Relaxed structures: I4/mmm In(001) on P63/mcm Hf5Si3(10-10)

12 cells of In(001) on 3 of Hf5Si3(10-10), with [100] along [1-213]; the film is strained by +1.7% and −3.8% in the plane and +2.6% along its normal. The learned potential PET-MAD placed the film on the substrate, for up to three pairs of terminations. DFT then relaxed up to 6 Å on each side of the interface, with the rest of the substrate held and the rest of the film rigid, and the same atoms of each slab alone.

The interface (Hf60In60Si36), relaxed in r2SCAN+rVV10:
156
Lattice="5.4561 7.8458 0 -10.9122 7.8458 0 0 0 38.4" pbc="T T F"
Si -9.553 6.978 7.496
Si -4.097 6.977 7.496
Si 1.359 6.978 7.496
Si -6.814 8.716 7.499
Si -1.358 8.716 7.499
Si 4.098 8.716 7.499
Hf -6.824 5.982 7.577
Hf -1.368 5.982 7.577
Hf 4.088 5.982 7.577
Hf -9.547 9.712 7.579
Hf -4.091 9.712 7.579
Hf 1.365 9.712 7.579
Hf -1.363 2.942 9.15
Hf -4.092 4.902 9.149
Hf 1.364 4.902 9.149
Hf -6.82 10.788 9.15
Hf -1.363 10.788 9.15
Hf -4.092 12.748 9.149
Hf 0 0.001 9.761
Hf -8.184 7.846 9.757
Hf -5.456 7.847 9.761
Hf -2.728 7.846 9.757
Hf 0 7.847 9.761
Hf 2.728 7.846 9.757
Si 1.368 2.39 10.147
Si -6.819 5.456 10.145
Si -1.363 5.456 10.145
Si -4.088 10.236 10.147
Si 1.368 10.236 10.147
Si -6.819 13.302 10.145
Si -1.364 1.54 11.619
Si -4.09 6.304 11.617
Si 1.366 6.304 11.617
Si -6.821 9.386 11.619
Si -1.364 9.386 11.619
Si -4.09 14.15 11.617
Hf -5.457 3.922 12.014
Hf -2.728 3.924 12.013
Hf -0.001 3.922 12.014
Hf 2.728 3.924 12.013
Hf -5.457 11.768 12.014
Hf -2.729 11.77 12.013
Hf -6.82 6.855 12.558
Hf -1.364 6.855 12.558
Hf 4.092 6.855 12.558
Hf -9.548 8.836 12.558
Hf -4.092 8.836 12.558
Hf 1.364 8.836 12.558
Hf -1.364 1.981 14.274
Si -4.092 3.064 14.274
Si 1.364 3.064 14.274
Si -1.364 4.782 14.274
Hf -4.092 5.865 14.274
Hf 1.364 5.865 14.274
Hf -6.82 9.827 14.274
Hf -1.364 9.827 14.274
Si -4.092 10.91 14.274
Si -6.82 12.628 14.274
Si -1.364 12.628 14.274
Hf -4.092 13.71 14.274
Hf -6.824 6.884 15.946
Hf -1.366 6.888 15.943
Hf 4.089 6.882 15.944
Hf -9.544 8.812 15.946
Hf -4.091 8.81 15.946
Hf 1.362 8.809 15.945
Hf -2.728 3.926 16.535
Hf -0.003 3.927 16.549
Hf 2.728 3.927 16.543
Hf -5.455 11.77 16.548
Hf -2.729 11.769 16.539
Hf -5.455 3.921 16.55
Si -1.367 1.52 16.935
Si -4.086 6.329 16.939
Si 1.365 6.325 16.943
Si -6.815 9.369 16.941
Si -1.372 9.37 16.944
Si -4.096 14.173 16.937
Si 1.365 2.365 18.326
Si -6.822 5.484 18.316
Si -1.373 5.497 18.316
Si -4.086 10.202 18.321
Si 1.374 10.206 18.317
Si -6.822 13.339 18.331
Hf 0.001 0.003 18.869
Hf -8.183 7.846 18.878
Hf -5.456 7.848 18.88
Hf -2.728 7.847 18.895
Hf -0.001 7.852 18.877
Hf 2.727 7.851 18.887
Hf -1.37 2.939 19.293
Hf -4.085 4.922 19.303
Hf 1.365 4.915 19.326
Hf -6.826 10.792 19.311
Hf -1.367 10.782 19.329
Hf -4.086 12.754 19.302
In 1.339 2.333 21.029
In -1.308 5.477 21.02
In -6.778 5.562 20.995
In -4.172 10.194 21.029
In 1.33 10.218 21.018
In -6.779 13.345 21.063
In -9.537 6.971 21.53
In -6.835 8.732 21.541
In 4.077 8.733 21.526
In -4.071 6.963 21.587
In 1.368 7.014 21.57
In -1.355 8.716 21.58
In -2.033 11.303 23.141
In -2.899 4.08 23.385
In 1.451 4.582 23.379
In -6.704 11.033 23.482
In -4.524 13.086 23.897
In -0.298 2.15 23.975
In -5.615 5.89 23.994
In -1.11 6.684 23.984
In 3.439 7.12 24.004
In -3.902 8.813 24.003
In 0.706 9.355 23.985
In -8.337 8.121 24.079
In -2.453 1.781 26.292
In -5.181 3.743 26.292
In -0.634 4.396 26.292
In -7.909 5.704 26.292
In -3.362 6.358 26.292
In 1.185 7.012 26.292
In -10.637 7.666 26.292
In -6.09 8.319 26.292
In -1.543 8.973 26.292
In -8.818 10.281 26.292
In -4.271 10.935 26.292
In -6.999 12.896 26.292
In -0.181 2.102 28.673
In -2.909 4.064 28.673
In 1.638 4.717 28.673
In -5.637 6.025 28.673
In -1.09 6.679 28.673
In 3.457 7.333 28.673
In -8.365 7.986 28.673
In -3.818 8.64 28.673
In 0.729 9.294 28.673
In -6.546 10.602 28.673
In -1.999 11.256 28.673
In -4.728 13.217 28.673
In -2.453 1.779 31.069
In -5.181 3.741 31.069
In -0.634 4.394 31.069
In -7.909 5.702 31.069
In -3.362 6.356 31.069
In 1.185 7.01 31.069
In -10.637 7.664 31.069
In -6.09 8.317 31.069
In -1.544 8.971 31.069
In -8.818 10.279 31.069
In -4.272 10.933 31.069
In -7 12.894 31.069

The strained slab of I4/mmm In(001) alone (In60), relaxed in r2SCAN+rVV10:
60
Lattice="5.4561 7.8458 0 -10.9122 7.8458 0 0 0 23.04" pbc="T T F"
In -2.461 1.779 6.525
In -5.189 3.74 6.525
In -0.643 4.394 6.525
In -7.918 5.702 6.525
In -3.371 6.355 6.525
In 1.176 7.009 6.525
In -10.646 7.663 6.525
In -6.099 8.317 6.525
In -1.552 8.971 6.525
In -8.827 10.278 6.525
In -4.28 10.932 6.525
In -7.008 12.893 6.525
In -0.188 2.105 8.964
In -2.916 4.066 8.964
In 1.63 4.72 8.964
In -5.644 6.028 8.964
In -1.098 6.682 8.964
In 3.449 7.335 8.964
In -8.372 7.989 8.964
In -3.826 8.643 8.964
In 0.721 9.297 8.964
In -6.554 10.604 8.964
In -2.007 11.258 8.964
In -4.735 13.22 8.964
In -2.46 1.779 11.52
In -5.189 3.74 11.52
In -0.642 4.394 11.52
In -7.917 5.702 11.52
In -3.37 6.355 11.52
In 1.177 7.009 11.52
In -10.645 7.663 11.52
In -6.098 8.317 11.52
In -1.551 8.971 11.52
In -8.826 10.278 11.52
In -4.279 10.932 11.52
In -7.007 12.893 11.52
In -0.189 2.1 13.9
In -2.917 4.061 13.9
In 1.63 4.715 13.9
In -5.645 6.022 13.9
In -1.098 6.676 13.9
In 3.449 7.33 13.9
In -8.373 7.984 13.9
In -3.826 8.638 13.9
In 0.721 9.291 13.9
In -6.554 10.599 13.9
In -2.007 11.253 13.9
In -4.735 13.214 13.9
In -2.461 1.777 16.296
In -5.189 3.738 16.296
In -0.642 4.392 16.296
In -7.917 5.7 16.296
In -3.37 6.353 16.296
In 1.177 7.007 16.296
In -10.645 7.661 16.296
In -6.098 8.315 16.296
In -1.552 8.969 16.296
In -8.826 10.276 16.296
In -4.279 10.93 16.296
In -7.008 12.892 16.296

The interface (Hf60In60Si36), relaxed in r2SCAN+rVV10:
156
Lattice="5.4561 7.8458 0 -10.9122 7.8458 0 0 0 38.4" pbc="T T F"
Si 1.361 2.375 7.358
Si -6.822 5.475 7.356
Si -1.366 5.475 7.356
Si -4.095 10.221 7.358
Si 1.361 10.221 7.358
Si -6.822 13.321 7.356
Hf -0.002 0.001 7.728
Hf -5.458 7.847 7.728
Hf -0.002 7.847 7.728
Hf -8.186 7.853 7.727
Hf -2.73 7.853 7.727
Hf 2.727 7.853 7.727
Hf -1.365 2.916 8.199
Hf -4.094 4.935 8.191
Hf 1.362 4.935 8.191
Hf -6.821 10.761 8.199
Hf -1.365 10.761 8.199
Hf -4.094 12.781 8.191
Hf 1.364 1.959 10.024
Hf -6.822 5.891 10.023
Hf -1.366 5.891 10.023
Hf 4.09 5.891 10.023
Si -9.549 6.966 9.976
Si -4.092 6.966 9.976
Si 1.364 6.966 9.976
Si -6.82 8.727 9.978
Si -1.364 8.727 9.978
Si 4.092 8.727 9.978
Hf -4.093 9.805 10.024
Hf 1.364 9.805 10.024
Hf -1.363 2.935 11.709
Hf -4.093 4.912 11.71
Hf 1.364 4.912 11.71
Hf -6.819 10.781 11.709
Hf -1.363 10.781 11.709
Hf -4.093 12.758 11.71
Hf 0 0 12.257
Hf -8.184 7.846 12.257
Hf -5.456 7.846 12.257
Hf -2.728 7.846 12.257
Hf 0 7.846 12.257
Hf 2.728 7.846 12.257
Si 1.364 2.391 12.646
Si -6.82 5.455 12.646
Si -1.364 5.455 12.646
Si -4.092 10.237 12.646
Si 1.364 10.237 12.646
Si -6.82 13.301 12.646
Si -1.364 1.532 14.133
Si -4.092 6.314 14.133
Si 1.364 6.314 14.133
Si -6.82 9.378 14.133
Si -1.364 9.378 14.133
Si -4.092 14.16 14.133
Hf -5.456 3.923 14.522
Hf 0.008 3.92 14.531
Hf 2.728 3.923 14.545
Hf -5.464 11.772 14.531
Hf -2.724 3.922 14.553
Hf -2.732 11.77 14.553
Hf -6.827 6.864 15.08
Hf -1.369 6.861 15.074
Hf 4.091 6.851 15.095
Hf -9.547 8.841 15.096
Hf -4.087 8.83 15.075
Hf 1.371 8.828 15.081
Hf -1.361 1.971 16.762
Si -4.115 3.038 16.793
Si 1.379 3.086 16.837
Si -1.31 4.8 16.788
Hf -4.097 5.888 16.759
Hf 1.38 5.89 16.778
Hf -6.835 9.803 16.778
Hf -1.359 9.804 16.758
Si -4.145 10.894 16.788
Si -6.834 12.607 16.837
Si -1.341 12.655 16.792
Hf -4.094 13.722 16.762
Hf -1.354 6.849 18.538
Hf 4.064 6.874 18.502
Hf -9.519 8.822 18.506
Hf -4.101 8.847 18.541
Hf -6.793 6.74 18.694
Hf 1.338 8.957 18.7
Hf -2.72 3.923 18.957
Hf -2.735 11.772 18.958
Hf -5.456 3.925 19.05
Hf 0.011 3.982 19.127
Hf -5.466 11.713 19.127
Hf 2.729 3.925 19.197
Si -1.325 1.585 19.367
Si -4.003 6.285 19.359
Si 1.365 6.376 19.371
Si -6.82 9.32 19.371
Si -1.452 9.412 19.358
Si -4.131 14.111 19.366
In 0.671 2.028 21.329
In -1.899 5.425 21.343
In -8.303 7.687 21.338
In -5.104 7.706 21.346
In -0.353 7.989 21.346
In 2.847 8.009 21.34
In -3.554 10.27 21.344
In -6.125 13.67 21.328
In -4.035 2.967 21.535
In -1.419 12.732 21.533
In 1.378 4.873 21.881
In -6.833 10.825 21.881
In 0 0.003 23.687
In -3.556 6.499 23.808
In -1.883 9.215 23.81
In -0.91 4.48 24.034
In -8.295 6.025 23.954
In 0.872 7.162 24.003
In -6.317 8.545 24.004
In 2.847 9.683 23.954
In -4.537 11.229 24.031
In -5.452 3.935 24.057
In 3.617 5.273 24.153
In -9.07 10.426 24.155
In -0.453 2.292 26.43
In -3.181 4.254 26.43
In 1.366 4.908 26.43
In -5.909 6.215 26.43
In -1.362 6.869 26.43
In 3.185 7.523 26.43
In -8.637 8.177 26.43
In -4.09 8.831 26.43
In 0.457 9.485 26.43
In -6.818 10.792 26.43
In -2.271 11.446 26.43
In -5 13.407 26.43
In 1.819 2.613 28.811
In -0.909 4.575 28.811
In 3.638 5.229 28.811
In -3.637 6.536 28.811
In 0.909 7.19 28.811
In 5.456 7.844 28.811
In -6.365 8.498 28.811
In -1.819 9.152 28.811
In 2.728 9.805 28.811
In -4.547 11.113 28.811
In 0 11.767 28.811
In -2.728 13.728 28.811
In -0.453 2.291 31.207
In -3.181 4.252 31.207
In 1.365 4.906 31.207
In -5.909 6.213 31.207
In -1.363 6.867 31.207
In 3.184 7.521 31.207
In -8.637 8.175 31.207
In -4.091 8.829 31.207
In 0.456 9.482 31.207
In -6.819 10.79 31.207
In -2.272 11.444 31.207
In -5 13.405 31.207

The interface (Hf60In60Si36), relaxed in r2SCAN+rVV10:
156
Lattice="5.4561 7.8458 0 -10.9122 7.8458 0 0 0 38.4" pbc="T T F"
Hf -1.361 2.814 7.37
Hf -4.096 5.035 7.369
Hf 1.36 5.035 7.369
Hf -6.818 10.66 7.37
Hf -1.361 10.66 7.37
Hf -4.096 12.881 7.369
Hf 0.001 0.001 7.815
Hf -8.184 7.845 7.812
Hf -5.456 7.847 7.815
Hf -2.728 7.845 7.812
Hf 0 7.847 7.815
Hf 2.728 7.845 7.812
Si 1.369 2.407 8.013
Si -6.819 5.44 8.008
Si -1.363 5.44 8.008
Si -4.088 10.253 8.013
Si 1.368 10.253 8.013
Si -6.819 13.286 8.008
Si -1.366 1.504 9.71
Si -4.092 6.341 9.709
Si 1.364 6.341 9.709
Si -6.822 9.35 9.71
Si -1.366 9.35 9.71
Si -4.092 14.187 9.709
Hf -5.457 3.923 10
Hf -2.729 3.925 9.998
Hf -0.001 3.923 10
Hf 2.727 3.925 9.998
Hf -5.457 11.769 10
Hf -2.729 11.771 9.998
Hf -6.824 6.837 10.59
Hf -1.367 6.837 10.59
Hf 4.089 6.837 10.59
Hf -9.55 8.854 10.591
Hf -4.094 8.854 10.591
Hf 1.363 8.854 10.591
Hf -1.364 1.981 12.305
Si -4.092 3.064 12.305
Si 1.364 3.064 12.305
Si -1.364 4.782 12.305
Hf -4.092 5.865 12.305
Hf 1.364 5.865 12.305
Hf -6.82 9.827 12.305
Hf -1.364 9.827 12.305
Si -4.092 10.91 12.305
Si -6.82 12.628 12.305
Si -1.364 12.628 12.305
Hf -4.092 13.71 12.305
Hf -6.82 6.855 14.021
Hf -1.364 6.855 14.021
Hf 4.092 6.855 14.021
Hf -9.548 8.836 14.021
Hf -4.092 8.836 14.021
Hf 1.364 8.836 14.021
Hf -2.728 3.924 14.586
Hf -0.003 3.925 14.581
Hf 2.724 3.917 14.571
Hf -5.455 11.768 14.566
Hf -2.724 11.776 14.57
Hf 0.003 11.764 14.578
Si -4.098 14.164 14.946
Si -1.363 1.534 14.951
Si -4.097 6.316 14.953
Si 1.377 6.312 14.956
Si -6.812 9.378 14.953
Si -1.378 9.374 14.954
Si -4.088 10.235 16.43
Si -6.824 13.302 16.422
Si 1.359 2.389 16.467
Si -1.361 5.444 16.484
Si -6.809 5.455 16.466
Si 1.365 10.245 16.482
Hf -0.001 0.01 16.839
Hf -8.185 7.849 16.839
Hf -5.456 7.846 16.845
Hf 0.003 7.84 16.845
Hf 2.735 7.857 16.844
Hf -2.731 7.832 16.856
Hf -4.086 12.767 17.34
Hf -1.358 2.905 17.389
Hf -4.08 4.939 17.377
Hf 1.369 4.904 17.375
Hf -6.838 10.78 17.369
Hf -1.366 10.77 17.358
Si -9.599 7.034 19.033
Si 1.438 7.001 19.039
Hf -6.778 13.661 19.044
Hf 1.366 1.989 19.137
Hf -6.856 5.911 19.116
Hf -1.365 5.87 19.148
Si -4.101 7.107 19.106
Si -1.405 8.65 19.059
Si 4.098 8.579 19.116
Si -6.796 8.681 19.056
Hf 1.331 9.768 19.134
Hf -4.104 9.857 19.059
In -4.257 4.74 20.434
In -1.39 3.108 20.522
In -1.519 10.907 20.543
In 1.684 4.75 20.62
In -4.097 12.624 20.553
In -6.586 10.877 20.721
In 0.064 7.666 21.293
In -8.258 7.886 21.294
In 4.218 6.659 21.852
In -3.968 8.864 21.858
In -2.137 5.844 22.238
In 1.559 10 22.186
In 0.938 2.259 22.285
In -6.504 5.771 22.256
In -4.829 12.276 23.447
In -2.093 11.045 23.479
In 1.741 5.993 23.645
In -7.456 10.857 23.696
In -4.345 4.438 23.901
In 3.646 8.86 23.933
In -9.815 7.44 23.965
In -1.33 8.213 24.019
In -0.64 4.05 24.066
In -5.68 8.018 24.143
In 0.207 1.804 26.379
In -2.521 3.765 26.379
In 2.026 4.419 26.379
In -5.249 5.727 26.379
In -0.702 6.381 26.379
In 3.844 7.034 26.379
In -7.977 7.688 26.379
In -3.43 8.342 26.379
In 1.116 8.996 26.379
In -6.159 10.303 26.379
In -1.612 10.957 26.379
In -4.34 12.919 26.379
In -0.249 4.086 28.76
In -2.977 6.048 28.76
In 1.569 6.702 28.76
In -5.705 8.009 28.76
In -1.159 8.663 28.76
In 3.388 9.317 28.76
In -8.434 9.971 28.76
In -3.887 10.624 28.76
In 0.66 11.278 28.76
In -6.615 12.586 28.76
In -2.068 13.24 28.76
In -4.796 15.201 28.76
In 0.207 1.802 31.156
In -2.522 3.763 31.156
In 2.025 4.417 31.156
In -5.25 5.725 31.156
In -0.703 6.379 31.156
In 3.844 7.032 31.156
In -7.978 7.686 31.156
In -3.431 8.34 31.156
In 1.116 8.994 31.156
In -6.159 10.302 31.156
In -1.612 10.955 31.156
In -4.34 12.917 31.156
